Relaxed structures from a DFT study of Ge on Si's site at the 30° Shockley partial in Si (Fd-3m)

They can include metastable forms and reference structures, such as a clean host or a free molecule. Learned potentials proposed many of the starting structures, and made any amorphous part.

The defect in the dipole's cell (GeSi575), relaxed in r2SCAN:
576
Lattice="20.5541 -18.8822 0.9265 19.5229 18.8822 -0.7957 0 0 15.3992" pbc="T T T"
Si 11.993 9.03 -0.32
Si 27.567 9.824 -0.264
Si 16.5 5.888 -0.152
Si 25.383 6.67 -0.176
Si 25.363 9.019 -0.184
Si 14.233 9.81 -0.203
Si 14.26 12.178 -0.181
Si 16.551 3.532 -0.086
Si 23.227 3.529 -0.073
Si 23.173 5.882 -0.125
Si 18.726 6.667 -0.124
Si 18.707 9.023 -0.138
Si 20.931 9.805 -0.134
Si 20.94 12.162 -0.105
Si 23.159 12.948 -0.131
Si 16.502 12.952 -0.115
Si 23.194 15.304 -0.065
Si 21.019 2.74 -0.047
Si 16.559 15.312 -0.041
Si 18.802 16.106 -0.016
Si 12.379 -0.411 0.14
Si 18.914 -0.398 0.081
Si 14.551 0.389 0.067
Si 21.119 0.386 0.06
Si 12.422 -2.778 0.266
Si 25.756 -2.746 0.25
Si 28.083 -6.664 0.401
Si 10.288 -6.035 0.435
Si 10.284 -3.727 0.436
Si 30.292 -3.456 0.437
Si 30.317 -5.842 0.5
Si 8.048 -6.726 0.555
Si 5.878 -2.774 0.671
Ge 32.596 -2.717 0.827
Si 5.952 -0.392 0.849
Si 3.787 0.409 0.941
Si 39.552 -0.408 1.068
Si 37.361 0.397 1.121
Si 4.064 2.764 1.163
Si 6.332 3.53 1.243
Si 32.823 -0.34 1.289
Si 6.377 5.895 1.319
Si 33.116 3.61 1.435
Si 33.134 5.949 1.48
Si 8.626 6.648 1.517
Si 28.701 6.718 1.609
Si 28.688 9.056 1.632
Si 10.876 9.842 1.578
Si 9.186 -0.624 1.716
Si 10.95 2.694 1.68
Si 30.905 2.882 1.654
Si 13.136 5.88 1.679
Si 26.506 5.896 1.737
Si 15.358 9.03 1.736
Si 13.173 3.517 1.761
Si 26.549 3.543 1.788
Si 19.843 5.88 1.81
Si 15.368 6.668 1.758
Si 22.06 6.663 1.8
Si 22.038 9.016 1.787
Si 17.59 9.809 1.783
Si 24.254 9.798 1.75
Si 24.255 12.147 1.775
Si 17.608 12.168 1.813
Si 19.838 12.952 1.829
Si 28.831 -0.376 1.942
Si 24.479 0.39 1.938
Si 17.68 2.743 1.862
Si 24.351 2.744 1.852
Si 19.897 3.526 1.867
Si 19.888 15.31 1.901
Si 22.113 16.106 1.884
Si 15.596 -0.4 2.041
Si 22.273 -0.401 1.976
Si 11.246 0.368 2.036
Si 17.802 0.391 2.003
Si 17.964 -16.115 2.097
Si 20.19 -15.32 2.079
Si 20.177 -3.535 2.112
Si 15.725 -2.754 2.128
Si 22.395 -2.753 2.117
Si 20.24 -12.962 2.151
Si 15.823 -12.156 2.205
Si 22.47 -12.179 2.167
Si 15.822 -9.807 2.23
Si 22.486 -9.819 2.196
Si 18.038 -9.025 2.192
Si 24.718 -9.04 2.243
Si 18.015 -6.673 2.179
Si 24.708 -6.678 2.221
Si 13.57 -5.905 2.243
Si 20.233 -5.89 2.169
Si 13.527 -3.552 2.192
Si 26.896 -3.526 2.22
Si 11.388 -9.065 2.349
Si 26.939 -5.89 2.299
Si 9.17 -2.884 2.328
Si 29.118 -2.704 2.301
Si 30.887 0.624 2.267
Si 29.2 -9.851 2.401
Si 11.375 -6.727 2.371
Si 31.45 -6.657 2.461
Si 6.943 -5.957 2.5
Si 6.961 -3.618 2.546
Si 33.702 -5.91 2.665
Si 7.256 0.365 2.697
Si 33.762 -3.551 2.765
Si 36.021 -2.774 2.823
Si 2.717 -0.407 2.86
Si 0.526 0.398 2.913
Si 36.291 -0.418 3.041
Si 34.129 0.391 3.137
Si 7.477 2.706 3.151
Si 34.201 2.77 3.312
Si 32.028 6.718 3.425
Si 9.747 3.434 3.536
Si 29.791 3.721 3.546
Si 9.753 5.825 3.476
Si 29.787 6.029 3.546
Si 11.993 9.03 3.532
Si 11.988 6.649 3.577
Si 27.582 9.81 3.585
Si 14.317 2.736 3.727
Si 27.654 2.769 3.715
Si 16.495 5.883 3.699
Si 23.183 5.881 3.722
Si 18.721 6.664 3.727
Si 25.394 6.673 3.671
Si 18.707 9.022 3.71
Si 25.369 9.023 3.664
Si 14.233 9.811 3.651
Si 20.931 9.806 3.715
Si 14.255 12.179 3.677
Si 20.946 12.164 3.743
Si 23.168 12.95 3.716
Si 16.497 12.953 3.741
Si 27.696 0.402 3.839
Si 21.027 2.741 3.801
Si 16.544 3.525 3.766
Si 23.235 3.527 3.775
Si 16.554 15.313 3.822
Si 23.216 15.308 3.78
Si 18.792 16.106 3.843
Si 18.956 -0.396 3.919
Si 25.524 -0.398 3.912
Si 14.438 0.386 3.948
Si 21.161 0.388 3.898
Si 21.276 -16.116 3.997
Si 16.885 -15.312 4.046
Si 23.518 -15.322 4.022
Si 19.056 -2.75 4.026
Si 12.226 -0.429 4.047
Si 16.919 -12.956 4.112
Si 23.576 -12.962 4.095
Si 19.138 -12.171 4.085
Si 19.145 -9.815 4.114
Si 21.369 -9.033 4.118
Si 21.35 -6.677 4.103
Si 16.903 -5.891 4.105
Si 23.575 -5.898 4.131
Si 16.848 -3.539 4.052
Si 23.522 -3.542 4.066
Si 12.415 -2.775 4.123
Si 25.741 -2.746 4.106
Si 25.818 -12.187 4.161
Si 12.509 -9.833 4.245
Si 25.843 -9.82 4.182
Si 14.714 -9.028 4.165
Si 14.693 -6.679 4.156
Si 28.084 -9.039 4.298
Si 28.092 -6.659 4.25
Si 10.245 -5.915 4.293
Si 30.331 -5.84 4.348
Si 10.225 -3.554 4.3
Si 30.345 -3.451 4.284
Si 8.046 -6.726 4.407
Si 5.919 -2.792 4.513
Si 6.132 -0.43 4.636
Si 32.63 -2.733 4.665
Si 3.925 0.391 4.745
Si 30.935 0.615 4.72
Si 32.986 -0.401 5.03
Si 39.494 -0.408 4.959
Si 37.301 0.396 5.025
Si 4.083 2.756 5.002
Si 6.346 3.52 5.077
Si 6.385 5.888 5.16
Si 33.134 3.616 5.257
Si 33.14 5.952 5.326
Si 30.933 2.867 5.375
Si 8.631 6.647 5.363
Si 10.875 9.843 5.428
Si 10.922 2.681 5.545
Si 13.127 5.869 5.533
Si 28.697 6.723 5.509
Si 28.688 9.059 5.506
Si 13.158 3.501 5.615
Si 26.542 3.546 5.639
Si 26.5 5.899 5.595
Si 15.362 6.659 5.609
Si 22.062 6.662 5.646
Si 15.357 9.021 5.585
Si 22.038 9.015 5.635
Si 17.59 9.803 5.633
Si 24.253 9.796 5.6
Si 24.25 12.144 5.629
Si 28.987 -0.357 5.692
Si 17.685 2.744 5.708
Si 24.345 2.745 5.71
Si 19.901 3.527 5.714
Si 19.846 5.881 5.657
Si 17.613 12.163 5.66
Si 19.843 12.951 5.676
Si 19.898 15.308 5.745
Si 22.125 16.107 5.725
Si 15.632 -0.4 5.846
Si 17.828 0.392 5.823
Si 24.443 0.391 5.833
Si 20.183 -15.318 5.936
Si 22.247 -0.402 5.855
Si 17.955 -16.116 5.957
Si 20.236 -12.96 6.004
Si 22.466 -12.173 6.02
Si 22.487 -9.814 6.047
Si 18.039 -9.025 6.044
Si 18.013 -6.672 6.033
Si 20.23 -5.891 6.022
Si 13.533 -3.556 6.041
Si 20.174 -3.537 5.965
Si 15.73 -2.754 5.969
Si 22.389 -2.754 5.971
Si 11.089 0.349 5.987
Si 15.827 -12.154 6.051
Si 15.823 -9.805 6.08
Si 24.721 -9.033 6.095
Si 24.715 -6.67 6.07
Si 13.576 -5.908 6.085
Si 26.949 -5.878 6.145
Si 26.918 -3.51 6.062
Si 29.155 -2.689 6.132
Si 29.202 -9.852 6.25
Si 11.388 -9.067 6.174
Si 11.379 -6.731 6.172
Si 31.446 -6.656 6.315
Si 9.144 -2.874 6.306
Si 6.937 -5.96 6.355
Si 6.944 -3.623 6.425
Si 33.692 -5.898 6.52
Si 33.732 -3.529 6.606
Si 35.995 -2.765 6.678
Si 2.779 -0.405 6.657
Si 0.587 0.398 6.723
Si 7.091 0.394 6.651
Si 36.153 -0.401 6.936
Si 9.141 -0.621 6.961
Si 33.945 0.421 7.045
Si 7.448 2.724 7.021
Si 34.159 2.783 7.168
Si 9.745 5.831 7.33
Si 32.03 6.718 7.273
Si 9.732 3.442 7.392
Si 29.851 3.545 7.381
Si 29.831 5.906 7.388
Si 11.984 6.65 7.428
Si 11.993 9.03 7.38
Si 27.567 9.825 7.436
Si 16.501 5.886 7.548
Si 25.383 6.67 7.524
Si 25.363 9.019 7.515
Si 14.234 9.809 7.497
Si 14.26 12.177 7.518
Si 27.85 0.419 7.633
Si 14.331 2.736 7.574
Si 27.661 2.765 7.557
Si 16.551 3.531 7.614
Si 23.227 3.529 7.627
Si 23.173 5.882 7.574
Si 18.726 6.666 7.576
Si 18.708 9.022 7.561
Si 20.932 9.805 7.566
Si 20.941 12.162 7.595
Si 23.16 12.948 7.569
Si 16.502 12.952 7.584
Si 23.196 15.304 7.634
Si 25.637 -0.396 7.731
Si 21.019 2.74 7.652
Si 16.561 15.312 7.658
Si 18.803 16.106 7.683
Si 21.29 -16.115 7.84
Si 12.379 -0.411 7.839
Si 18.914 -0.398 7.78
Si 14.551 0.389 7.767
Si 21.118 0.386 7.76
Si 16.862 -15.317 7.901
Si 23.53 -15.323 7.862
Si 23.582 -12.964 7.939
Si 19.132 -12.174 7.937
Si 16.839 -3.537 7.904
Si 23.531 -3.535 7.912
Si 19.047 -2.751 7.878
Si 16.909 -12.96 7.964
Si 25.824 -12.193 8.005
Si 19.145 -9.816 7.964
Si 25.845 -9.824 8.029
Si 14.707 -9.033 8.015
Si 21.37 -9.032 7.969
Si 14.682 -6.683 8.008
Si 21.354 -6.675 7.952
Si 16.893 -5.891 7.957
Si 23.581 -5.893 7.979
Si 12.422 -2.779 7.965
Si 25.758 -2.746 7.95
Si 12.494 -9.819 8.095
Si 28.084 -9.04 8.147
Si 28.088 -6.659 8.101
Si 10.288 -6.035 8.135
Si 10.284 -3.727 8.136
Si 30.329 -3.442 8.141
Si 30.324 -5.834 8.201
Si 8.048 -6.726 8.255
Si 5.879 -2.774 8.371
Si 32.6 -2.715 8.528
Si 5.952 -0.392 8.549
Si 3.788 0.409 8.641
Si 39.552 -0.408 8.768
Si 37.361 0.397 8.821
Si 4.064 2.764 8.863
Si 6.333 3.53 8.943
Si 32.821 -0.375 8.984
Si 6.377 5.895 9.018
Si 33.116 3.609 9.135
Si 33.134 5.947 9.18
Si 8.626 6.649 9.217
Si 28.701 6.718 9.309
Si 28.688 9.056 9.331
Si 10.876 9.841 9.277
Si 9.186 -0.625 9.416
Si 10.95 2.694 9.379
Si 30.907 2.875 9.353
Si 13.136 5.88 9.379
Si 26.506 5.896 9.437
Si 15.359 9.028 9.434
Si 13.173 3.516 9.461
Si 26.549 3.543 9.487
Si 19.843 5.88 9.51
Si 15.368 6.666 9.457
Si 22.06 6.663 9.5
Si 22.039 9.016 9.487
Si 17.591 9.808 9.482
Si 24.254 9.798 9.45
Si 24.255 12.147 9.475
Si 17.608 12.168 9.512
Si 19.838 12.952 9.529
Si 28.83 -0.377 9.643
Si 24.478 0.39 9.637
Si 17.68 2.743 9.562
Si 24.35 2.744 9.551
Si 19.897 3.525 9.567
Si 19.89 15.309 9.6
Si 22.115 16.106 9.583
Si 15.596 -0.4 9.741
Si 22.273 -0.401 9.675
Si 11.246 0.368 9.736
Si 17.802 0.391 9.703
Si 17.965 -16.116 9.796
Si 20.19 -15.32 9.779
Si 20.177 -3.536 9.811
Si 15.725 -2.754 9.827
Si 22.394 -2.753 9.815
Si 20.24 -12.962 9.85
Si 15.822 -12.157 9.905
Si 22.47 -12.178 9.867
Si 15.822 -9.808 9.929
Si 22.486 -9.819 9.896
Si 18.038 -9.026 9.892
Si 24.719 -9.04 9.943
Si 18.015 -6.673 9.879
Si 24.708 -6.678 9.921
Si 13.57 -5.905 9.942
Si 20.232 -5.89 9.868
Si 13.527 -3.552 9.892
Si 26.902 -3.526 9.917
Si 11.388 -9.064 10.049
Si 26.939 -5.89 9.998
Si 9.17 -2.884 10.027
Si 29.126 -2.704 9.998
Si 30.891 0.614 9.964
Si 29.201 -9.851 10.1
Si 11.375 -6.727 10.071
Si 31.451 -6.658 10.16
Si 6.943 -5.957 10.2
Si 6.962 -3.618 10.246
Si 33.7 -5.905 10.359
Si 33.746 -3.54 10.432
Si 7.256 0.365 10.397
Si 36.014 -2.774 10.516
Si 2.717 -0.407 10.559
Si 0.526 0.398 10.612
Si 36.29 -0.419 10.739
Si 34.125 0.382 10.833
Si 7.477 2.706 10.851
Si 34.199 2.764 11.009
Si 32.028 6.718 11.124
Si 9.748 3.433 11.235
Si 29.792 3.717 11.244
Si 9.753 5.825 11.176
Si 29.788 6.025 11.245
Si 11.993 9.03 11.231
Si 11.988 6.649 11.277
Si 14.233 9.811 11.347
Si 27.582 9.81 11.285
Si 14.317 2.736 11.427
Si 27.654 2.769 11.414
Si 16.495 5.883 11.399
Si 23.183 5.881 11.422
Si 18.721 6.665 11.427
Si 25.394 6.673 11.371
Si 18.707 9.022 11.41
Si 25.369 9.023 11.364
Si 20.931 9.806 11.415
Si 14.255 12.178 11.37
Si 20.946 12.164 11.442
Si 23.168 12.95 11.416
Si 16.497 12.953 11.439
Si 27.696 0.401 11.539
Si 21.027 2.741 11.5
Si 16.544 3.525 11.466
Si 23.235 3.527 11.475
Si 16.553 15.313 11.514
Si 23.216 15.308 11.479
Si 18.792 16.106 11.538
Si 18.956 -0.396 11.618
Si 25.523 -0.399 11.611
Si 14.438 0.386 11.648
Si 21.161 0.388 11.598
Si 21.276 -16.116 11.696
Si 16.883 -15.314 11.745
Si 23.518 -15.322 11.721
Si 19.056 -2.75 11.726
Si 12.226 -0.429 11.746
Si 16.917 -12.958 11.811
Si 23.575 -12.962 11.795
Si 19.137 -12.172 11.785
Si 19.145 -9.815 11.813
Si 21.368 -9.034 11.817
Si 21.349 -6.677 11.802
Si 16.903 -5.892 11.805
Si 23.574 -5.898 11.83
Si 16.848 -3.539 11.752
Si 23.521 -3.542 11.763
Si 12.415 -2.775 11.823
Si 25.74 -2.747 11.801
Si 25.818 -12.187 11.86
Si 12.509 -9.833 11.944
Si 25.843 -9.82 11.882
Si 14.713 -9.028 11.864
Si 14.693 -6.68 11.855
Si 28.091 -6.66 11.949
Si 28.083 -9.04 11.998
Si 10.245 -5.915 11.992
Si 30.33 -5.841 12.046
Si 10.225 -3.554 12
Si 30.343 -3.453 11.985
Si 8.046 -6.726 12.107
Si 5.919 -2.792 12.213
Si 32.629 -2.733 12.35
Si 6.132 -0.43 12.336
Si 3.924 0.391 12.445
Si 30.935 0.611 12.419
Si 32.986 -0.404 12.73
Si 39.493 -0.408 12.657
Si 37.3 0.396 12.724
Si 4.083 2.755 12.702
Si 6.346 3.52 12.776
Si 6.385 5.888 12.859
Si 33.133 3.615 12.954
Si 33.14 5.952 13.024
Si 30.933 2.864 13.074
Si 8.631 6.646 13.062
Si 10.874 9.843 13.128
Si 10.922 2.681 13.244
Si 13.127 5.869 13.232
Si 28.697 6.722 13.207
Si 28.688 9.058 13.205
Si 13.158 3.501 13.315
Si 26.542 3.546 13.339
Si 26.5 5.898 13.294
Si 15.361 6.66 13.308
Si 22.062 6.663 13.346
Si 15.356 9.023 13.283
Si 22.038 9.015 13.335
Si 17.59 9.804 13.332
Si 24.253 9.796 13.299
Si 24.25 12.144 13.329
Si 28.985 -0.359 13.391
Si 17.684 2.745 13.408
Si 24.345 2.744 13.409
Si 19.9 3.527 13.414
Si 19.845 5.881 13.357
Si 17.612 12.164 13.359
Si 19.842 12.951 13.375
Si 19.896 15.309 13.443
Si 22.124 16.107 13.424
Si 15.632 -0.4 13.545
Si 17.828 0.392 13.523
Si 24.443 0.391 13.533
Si 20.183 -15.319 13.636
Si 22.247 -0.402 13.555
Si 17.955 -16.116 13.656
Si 20.235 -12.961 13.703
Si 15.827 -12.154 13.75
Si 22.465 -12.174 13.72
Si 22.486 -9.815 13.746
Si 18.038 -9.025 13.743
Si 18.013 -6.673 13.733
Si 20.23 -5.891 13.721
Si 13.533 -3.556 13.74
Si 20.174 -3.537 13.664
Si 15.73 -2.754 13.669
Si 22.39 -2.755 13.67
Si 11.089 0.349 13.686
Si 15.823 -9.806 13.779
Si 24.72 -9.035 13.794
Si 24.713 -6.671 13.769
Si 13.576 -5.908 13.785
Si 26.947 -5.881 13.844
Si 26.91 -3.513 13.758
Si 29.143 -2.693 13.827
Si 29.201 -9.853 13.949
Si 11.388 -9.068 13.874
Si 11.379 -6.731 13.872
Si 31.445 -6.656 14.014
Si 9.143 -2.874 14.005
Si 6.936 -5.96 14.054
Si 6.943 -3.623 14.125
Si 33.694 -5.905 14.214
Si 33.748 -3.541 14.272
Si 36.001 -2.765 14.372
Si 2.778 -0.406 14.356
Si 0.585 0.398 14.422
Si 7.091 0.394 14.351
Si 36.153 -0.401 14.635
Si 9.141 -0.621 14.661
Si 33.947 0.427 14.742
Si 7.448 2.724 14.721
Si 34.161 2.788 14.865
Si 9.745 5.831 15.03
Si 32.031 6.717 14.972
Si 9.732 3.442 15.092
Si 29.851 3.546 15.08
Si 29.831 5.907 15.087
Si 11.984 6.65 15.127
Si 27.849 0.419 15.332
Si 14.331 2.736 15.273
Si 27.661 2.765 15.256
Si 25.636 -0.396 15.43
Si 21.289 -16.116 15.539
Si 16.864 -15.315 15.6
Si 23.529 -15.324 15.561
Si 23.581 -12.965 15.638
Si 19.132 -12.173 15.637
Si 16.84 -3.537 15.604
Si 23.53 -3.536 15.612
Si 19.048 -2.751 15.578
Si 16.91 -12.958 15.663
Si 25.823 -12.195 15.704
Si 19.146 -9.816 15.664
Si 25.843 -9.826 15.729
Si 14.708 -9.033 15.715
Si 21.37 -9.032 15.668
Si 14.682 -6.683 15.708
Si 21.354 -6.675 15.652
Si 16.893 -5.891 15.656
Si 23.581 -5.894 15.679
Si 12.494 -9.819 15.795
Si 28.081 -9.044 15.846
